Relaxed crystal structures

Ti5CuGa3 (P63/mcm), relaxed in r2SCAN:
{"group": "P6_3/mcm", "cell": {"a": 7.778, "c": 5.351}, "sites": [["Ti", "4d", "1/3", "2/3", 0], ["Ti", "6g", 0.298, 0, 0.25], ["Cu", "2b", 0, 0, 0], ["Ga", "6g", 0.6363, 0, 0.25]]}

Ti5CuBi3 (P63/mcm), relaxed in r2SCAN:
{"group": "P6_3/mcm", "cell": {"a": 8.339, "c": 5.584}, "sites": [["Ti", "4d", "1/3", "2/3", 0], ["Ti", "6g", 0.2623, 0, 0.25], ["Cu", "2b", 0, 0, 0], ["Bi", "6g", 0.6171, 0, 0.25]]}

Ti5Ga3B (P63/mcm), relaxed in r2SCAN:
{"group": "P6_3/mcm", "cell": {"a": 7.673, "c": 5.298}, "sites": [["Ti", "4d", "1/3", "2/3", 0], ["Ti", "6g", 0.2358, 0, 0.25], ["B", "2b", 0, 0, 0], ["Ga", "6g", 0.6038, 0, 0.25]]}
